Relaxed structures: In0.5625Ga0.4375As/In0.75Al0.25P on InP(001)

Each layer is strained to the substrate's lattice, and an alloy is one quasirandom cell.

A superlattice of the two layers (Al5As24Ga11In32P24), relaxed in r2SCAN:
96
Lattice="8.3226 0 0 0 8.3226 0 0 0 34.6718" pbc="T T T"
Ga 4.174 4.185 0.819
In 8.31 4.18 0.81
In 8.305 8.299 0.82
In 4.174 8.305 0.865
As 2.172 4.243 2.241
As 6.152 4.165 2.302
As 2.067 8.231 2.393
As 6.251 0.006 2.455
Ga 6.227 2.14 3.746
Ga 2.095 6.182 3.732
Ga 6.227 6.193 3.729
In 2.092 2.13 3.784
As 8.318 6.139 5.081
As 4.165 6.153 5.103
As 4.279 2.176 5.225
As 8.204 2.185 5.203
Ga 4.201 4.205 6.602
Ga 8.283 4.203 6.597
In 4.2 8.287 6.621
In 8.276 8.285 6.621
As 2.08 4.17 7.905
As 6.243 4.271 8.03
As 2.087 0.01 8.118
As 6.227 8.219 8.241
In 6.229 2.143 9.596
In 2.103 2.155 9.588
In 2.101 6.185 9.583
Ga 6.232 6.183 9.588
As 8.219 6.222 11.006
As 0.006 2.084 11.128
As 4.274 6.125 11.078
As 4.165 2.201 11.202
Ga 4.209 4.205 12.62
In 8.288 4.195 12.629
In 4.201 8.286 12.583
In 8.276 8.274 12.632
As 2.184 4.275 14.015
As 6.151 4.164 14.146
As 2.1 8.2 14.122
As 6.213 0.002 14.252
In 2.116 2.111 15.498
Ga 2.124 6.199 15.531
Ga 6.198 2.117 15.564
Ga 6.205 6.209 15.553
As 0.009 6.214 16.842
As 8.239 2.098 16.923
As 4.238 2.184 17.036
As 4.158 6.135 16.956
In 4.169 8.298 18.433
In 8.312 8.294 18.441
Al 4.173 4.182 18.467
In 8.314 4.182 18.482
P 2.202 4.175 19.822
P 6.123 4.186 19.836
P 2.093 8.307 19.892
P 6.228 8.3 19.904
In 2.144 2.093 21.313
In 6.179 2.094 21.309
In 2.147 6.227 21.369
In 6.183 6.228 21.362
P 8.321 2.091 22.673
P 8.314 6.234 22.737
P 4.163 2.079 22.888
P 4.18 6.243 22.949
Al 4.177 0.023 24.171
In 8.299 0.026 24.157
Al 4.178 4.137 24.164
In 8.299 4.137 24.155
P 2.181 4.157 25.448
P 2.19 0.002 25.474
P 6.135 4.056 25.54
P 6.123 0.104 25.564
In 2.135 2.093 26.923
Al 6.187 2.095 26.92
In 2.14 6.227 26.921
In 6.186 6.228 26.92
P 8.22 2.071 28.199
P 0.001 6.253 28.3
P 4.267 2.181 28.358
P 4.164 6.143 28.46
In 8.303 0.029 29.746
Al 4.18 4.136 29.748
In 8.305 4.134 29.705
In 4.179 0.027 29.757
P 2.177 4.131 31.064
P 6.146 4.145 31.098
P 2.089 0.022 31.195
P 6.233 0.014 31.231
In 2.119 2.118 32.638
In 2.122 6.199 32.583
In 6.208 6.2 32.599
In 6.205 2.12 32.652
P -0.001 6.231 33.998
P 0.004 2.086 34.054
P 4.17 6.148 34.127
P 4.158 2.178 34.182
